Relaxed surfaces of ZrPdSn (F-43m)

Miller indices refer to the conventional cell with roughly a = 6.4 Å. A slab's termination, or an adsorbate's site, needn't be the most stable one. Unless it was free, the lattice is the bulk crystal's, which may come from another functional.

A (100) slab (10 Pd, 10 Sn and 10 Zr atoms), relaxed in r2SCAN:
30
Lattice="6.3574 0 0 0 6.3574 0 0 0 30.8935" pbc="T T F"
Pd 1.589 4.768 7.763
Sn 3.272 0.094 8.993
Sn 6.264 3.085 8.993
Zr 6.331 0.027 9.156
Zr 3.205 3.152 9.156
Pd 1.589 1.589 10.714
Pd 4.768 4.768 10.714
Zr 3.178 0 12.261
Sn 6.356 0.001 12.278
Zr 0 3.179 12.261
Sn 3.18 3.178 12.278
Pd 4.768 1.589 13.851
Pd 1.589 4.768 13.852
Zr 0.001 0 15.447
Sn 3.18 0 15.447
Zr 3.177 3.179 15.447
Sn 6.356 3.179 15.447
Pd 1.589 1.589 17.042
Pd 4.768 4.768 17.042
Zr 3.178 0 18.633
Zr 0 3.178 18.633
Sn 3.18 3.18 18.616
Sn 6.356 6.356 18.616
Pd 4.768 1.589 20.18
Pd 1.589 4.768 20.18
Zr 3.205 3.205 21.737
Zr 6.331 6.331 21.737
Sn 6.264 3.273 21.901
Sn 3.272 6.264 21.901
Pd 1.589 1.589 23.13

A (100) slab (5 Pd, 5 Sn and 5 Zr atoms), relaxed in r2SCAN with the first 6 atoms held:
15
Lattice="4.4954 0 0 0 4.4954 0 0 0 29.3042" pbc="T T F"
Pd 2.248 0 12.268
Zr 0 0 13.857
Sn 2.248 2.248 13.857
Pd 0 2.248 15.447
Sn 0 0 17.036
Zr 2.248 2.248 17.036
Sn 2.248 2.248 7.411
Zr 0 0 7.571
Pd 0 2.248 9.132
Sn 0 0 10.69
Zr 2.248 2.248 10.684
Pd 2.248 0 18.603
Zr 0 0 20.17
Sn 2.248 2.248 20.272
Pd 0 2.248 21.654

A (111) slab (4 Pd, 4 Sn and 4 Zr atoms), relaxed in r2SCAN with the first 6 atoms held:
12
Lattice="4.4954 0 0 -2.2477 3.8931 0 0 0 27.8466" pbc="T T F"
Sn 2.248 1.298 11.17
Pd 0 0 12.088
Zr 0 2.595 13.006
Sn 0 0 14.841
Pd 0 2.595 15.759
Zr 2.248 1.298 16.676
Sn 0 2.595 7.769
Pd 2.248 1.298 8.445
Zr 0 0 9.308
Sn 0 2.595 18.503
Pd 2.248 1.298 19.493
Zr 0 0 20.189

A (110) slab (7 Pd, 7 Sn and 7 Zr atoms), relaxed in r2SCAN:
21
Lattice="4.4954 0 0 0 6.3574 0 0 0 28.4861" pbc="T T F"
Sn 0 3.272 7.342
Zr 0 0.001 7.614
Pd 2.248 1.565 7.615
Zr 2.248 3.155 9.705
Pd 0 4.788 9.76
Sn 2.248 6.326 9.771
Zr 0 0.002 12.007
Pd 2.248 1.575 11.996
Sn 0 3.173 11.988
Zr 2.248 3.165 14.243
Pd 0 4.762 14.243
Sn 2.248 6.345 14.243
Zr 0 0.002 16.479
Pd 2.248 1.575 16.491
Sn 0 3.173 16.498
Pd 0 4.788 18.726
Sn 2.248 6.326 18.715
Zr 2.248 3.155 18.781
Zr 0 0.001 20.872
Pd 2.248 1.565 20.871
Sn 0 3.272 21.144

A (311) slab (8 Pd, 8 Sn and 8 Zr atoms), relaxed in r2SCAN with the first 10 atoms held:
24
Lattice="4.4954 0 0 -2.2477 7.4547 0 0 0 29.8555" pbc="T T F"
Sn 2.248 6.099 11.813
Zr 2.248 0.678 12.771
Pd 0 5.422 13.25
Sn 0 2.711 13.73
Zr 2.248 4.744 14.688
Pd 2.248 2.033 15.167
Sn 0 6.777 15.647
Zr 0 1.355 16.605
Pd 2.248 6.099 17.084
Sn 2.248 3.389 17.563
Pd 2.248 0.665 7.649
Sn 0 5.506 8.079
Zr 0 0.03 8.951
Pd 2.248 4.827 9.426
Sn 2.248 2.121 9.893
Zr 0 4.057 10.842
Pd 0 1.345 11.343
Zr 0 5.431 18.513
Pd 0 2.716 18.977
Sn 0 0.047 19.461
Zr 2.248 2.109 20.495
Pd 0 6.853 20.908
Sn 0 4.007 21.437
Zr 2.248 5.86 21.961

A (331) slab (10 Pd, 10 Sn and 10 Zr atoms), relaxed in r2SCAN with the first 12 atoms held:
30
Lattice="4.4954 0 0 2.2477 9.7974 0 0 0 28.8557" pbc="T T F"
Sn 4.495 4.125 11.875
Pd 2.248 2.578 12.24
Zr 4.495 1.031 12.605
Sn 2.248 7.735 13.334
Pd 4.495 6.188 13.699
Zr 2.248 4.641 14.063
Sn 2.248 1.547 14.792
Pd 0 0 15.157
Zr 4.495 8.25 15.522
Sn 4.495 5.157 16.251
Pd 2.248 3.61 16.616
Zr 4.495 2.063 16.98
Sn 4.495 2.858 7.715
Pd 2.248 1.435 7.999
Zr 2.248 9.655 8.351
Sn 2.248 6.698 8.833
Pd 4.495 5.117 9.313
Zr 2.248 3.641 9.631
Sn 2.248 0.481 10.471
Pd 2.248 8.753 10.808
Zr 4.495 7.178 11.111
Sn 2.248 8.788 17.73
Pd 4.495 7.248 18.052
Zr 2.248 5.687 18.422
Sn 2.248 2.516 19.147
Pd 4.495 1.009 19.595
Zr 4.495 9.231 19.897
Sn 4.495 6.3 20.728
Pd 2.248 4.639 20.839
Zr 4.495 3.244 21.096

A (210) slab (10 Pd, 10 Sn and 10 Zr atoms), relaxed in r2SCAN with the first 12 atoms held:
30
Lattice="6.3574 0 0 -3.1787 7.1078 0 0 0 28.5048" pbc="T T F"
Zr 0 5.686 11.765
Sn 3.179 5.686 11.765
Pd -1.589 3.554 12.475
Zr 0 1.422 13.186
Sn 3.179 1.422 13.186
Pd 1.589 6.397 13.897
Sn 0 4.265 14.608
Zr 3.179 4.265 14.608
Pd 1.589 2.132 15.319
Sn 0 0 16.029
Zr 3.179 0 16.029
Pd -1.589 4.975 16.74
Sn 3.072 4.348 7.44
Zr -0.206 4.521 7.724
Pd 4.785 2.199 8.28
Sn 3.163 0.066 8.835
Zr 3.214 7.001 8.934
Pd 1.548 4.984 9.701
Sn 0.03 2.811 10.335
Zr 3.207 2.84 10.298
Pd 1.593 0.701 11.051
Sn 3.208 2.868 17.439
Zr 0.023 2.834 17.505
Pd 4.73 0.701 18.119
Zr 3.151 5.746 18.825
Sn -0.005 5.599 18.965
Pd 1.604 3.477 19.507
Zr 3.087 1.282 20.122
Sn -0.263 1.525 20.493
Pd -1.776 6.488 20.861

A (310) slab (11 Pd, 11 Sn and 11 Zr atoms), relaxed in r2SCAN:
33
Lattice="6.3574 0 0 0 10.052 0 0 0 25.052" pbc="T T F"
Sn 6.278 7.138 7.463
Pd 4.8 1.905 7.642
Zr 2.992 7.306 7.681
Sn 3.087 0.019 8.423
Pd 1.649 5.115 8.568
Zr 0.024 9.986 8.589
Sn 0.079 3.044 9.409
Zr 3.212 2.965 9.517
Pd 4.725 8.087 9.602
Zr 0.038 6.034 10.463
Sn 3.229 6.022 10.517
Pd 1.601 1.004 10.558
Pd 4.794 4.001 11.479
Sn 0.011 9.043 11.571
Zr 3.176 9.068 11.566
Zr 0.017 2.01 12.526
Sn 3.211 2.01 12.526
Pd 1.617 7.036 12.526
Sn 0.011 5.03 13.481
Zr 3.176 5.005 13.486
Pd 4.794 0.02 13.573
Pd 1.601 3.017 14.494
Sn 3.229 8.05 14.535
Zr 0.038 8.039 14.589
Pd 4.725 5.986 15.45
Zr 3.212 1.056 15.535
Sn 0.079 0.977 15.643
Zr 0.024 4.087 16.463
Pd 1.649 8.958 16.484
Sn 3.087 4.002 16.629
Pd 4.8 2.116 17.41
Zr 2.992 6.767 17.371
Sn 6.278 6.935 17.589
